Relaxed crystal structures

CuIn3As2Te2 (P-4m2), relaxed in HSE06+D3:
{"group": "P-4m2", "cell": {"a": 4.299, "c": 12.182}, "sites": [["Cu", "1a", 0, 0, 0], ["In", "1d", 0, 0, 0.5], ["In", "2f", 0.5, 0.5, 0.2557], ["As", "2g", 0, 0.5, 0.3776], ["Te", "2g", 0, 0.5, 0.8871]]}

CuBe2GaTe4 (I-4), relaxed in HSE06+D3:
{"group": "I-4", "cell": {"a": 5.747, "c": 11.413}, "sites": [["Cu", "2a", 0, 0, 0], ["Be", "2b", 0, 0, 0.5], ["Be", "2c", 0, 0.5, 0.25], ["Ga", "2d", 0, 0.5, 0.75], ["Te", "8g", 0.2455, 0.2741, 0.1218]]}

CuZn2GaTe4 (I-4), relaxed in HSE06+D3:
{"group": "I-4", "cell": {"a": 5.989, "c": 11.983}, "sites": [["Cu", "2a", 0, 0, 0], ["Zn", "2b", 0, 0, 0.5], ["Zn", "2c", 0, 0.5, 0.25], ["Ga", "2d", 0, 0.5, 0.75], ["Te", "8g", 0.2466, 0.2441, 0.1224]]}
